Relaxed structures: Fm-3m Pd(100) on I4/mmm Ba3In2O6(001)

5 cells of Pd(100) on 2 of Ba3In2O6(001), with [031] along [1-10]; the film is strained by −3.8% and −3.8% in the plane and +5.4% along its normal. The learned potential PET-MAD placed the film on the substrate, for up to three pairs of terminations. DFT then relaxed up to 6 Å on each side of the interface, with the rest of the substrate held and the rest of the film rigid, and the same atoms of each slab alone.

The interface (Ba18In12O36Pd30), relaxed in r2SCAN+rVV10:
96
Lattice="4.1927 4.1927 0 -4.1927 4.1927 0 0 0 56" pbc="T T F"
O -2.101 2.101 6.686
O 2.092 2.101 6.686
Ba 0.002 4.19 7.007
Ba 0.002 8.383 7.007
In -2.096 2.098 8.745
In 2.096 2.098 8.745
O -0.001 2.096 9.143
O -2.097 4.193 9.146
O 2.096 4.193 9.146
O -0.001 6.288 9.143
Ba -0.001 4.191 10.954
Ba 4.192 4.191 10.954
O 0 2.096 12.768
O -2.096 4.193 12.768
O 2.096 4.193 12.768
O 0 6.289 12.768
In -2.096 2.096 13.162
In 2.096 2.096 13.162
Ba 0 0 14.906
Ba 0 4.193 14.906
O -2.096 2.096 15.244
O 2.096 2.096 15.244
O 0 0 17.452
O 0 4.193 17.452
Ba -2.096 2.096 17.79
Ba 2.096 2.096 17.79
In 0 0 19.534
In 0 4.193 19.534
O 0 2.096 19.928
O -2.096 4.193 19.928
O 2.096 4.193 19.928
O 0 6.289 19.928
Ba -2.096 2.096 21.734
Ba 2.096 2.096 21.734
O 0 2.096 23.54
O -2.096 4.193 23.54
O 2.096 4.193 23.54
O 0 6.289 23.54
In 0 0 23.934
In 0 4.193 23.934
Ba -2.096 2.096 25.679
Ba 2.096 2.096 25.679
O 0 0 26.016
O 0 4.193 26.016
O -2.096 2.096 28.224
O 2.096 2.096 28.224
Ba 0 0 28.562
Ba 0 4.193 28.562
In -2.096 2.096 30.307
In 2.096 2.096 30.307
O 0 2.096 30.701
O -2.096 4.193 30.701
O 2.096 4.193 30.701
O 0 6.289 30.701
Ba 0.007 4.19 32.494
Ba 4.185 4.199 32.494
O -2.097 4.197 34.198
O -0.001 6.292 34.262
O -0.001 2.099 34.374
O 2.095 4.196 34.426
In -2.116 2.126 34.693
In -2.079 6.267 34.692
Ba 0.003 0.036 36.422
Ba -0.006 4.164 36.422
O -2.185 2.348 36.767
O -2.013 6.052 36.767
Pd -2.478 2.895 38.868
Pd -1.716 5.519 38.866
Pd -0.001 2.111 39.164
Pd 3.347 3.778 39.248
Pd 0.843 4.637 39.247
Pd -0.879 3.811 41.11
Pd -3.317 4.605 41.112
Pd 1.662 2.924 41.197
Pd 2.527 5.492 41.197
Pd -0.002 6.304 41.161
Pd -0.002 2.112 43.211
Pd -2.511 2.957 43.216
Pd 3.361 3.783 43.207
Pd 0.827 4.634 43.207
Pd -1.686 5.46 43.216
Pd 1.675 2.95 45.267
Pd -0.841 3.789 45.267
Pd -3.357 4.628 45.267
Pd 2.513 5.466 45.267
Pd -0.003 6.305 45.267
Pd -0.003 2.11 47.313
Pd -2.519 2.949 47.313
Pd 3.351 3.787 47.313
Pd 0.836 4.626 47.313
Pd -1.68 5.464 47.313
Pd 1.675 2.948 49.347
Pd -0.841 3.786 49.347
Pd -3.356 4.625 49.347
Pd 2.513 5.463 49.347
Pd -0.002 6.302 49.347

The strained slab of Fm-3m Pd(100) alone (Pd30), relaxed in r2SCAN+rVV10:
30
Lattice="4.1927 4.1927 0 -4.1927 4.1927 0 0 0 24" pbc="T T F"
Pd -0.006 2.117 6.887
Pd -2.521 2.955 6.887
Pd 3.349 3.793 6.887
Pd 0.833 4.633 6.888
Pd -1.683 5.471 6.886
Pd 1.67 2.955 8.916
Pd -0.845 3.794 8.915
Pd -3.361 4.633 8.915
Pd 2.509 5.471 8.916
Pd -0.007 6.31 8.916
Pd -0.007 2.117 10.963
Pd -2.523 2.956 10.963
Pd 3.347 3.794 10.963
Pd 0.831 4.633 10.963
Pd -1.685 5.471 10.963
Pd 1.669 2.956 13.018
Pd -0.847 3.794 13.018
Pd -3.362 4.633 13.018
Pd 2.507 5.471 13.018
Pd -0.008 6.31 13.018
Pd -0.009 2.115 15.063
Pd -2.524 2.954 15.063
Pd 3.346 3.792 15.063
Pd 0.83 4.631 15.063
Pd -1.686 5.47 15.063
Pd 1.669 2.953 17.098
Pd -0.846 3.791 17.098
Pd -3.362 4.63 17.098
Pd 2.508 5.469 17.098
Pd -0.008 6.307 17.098
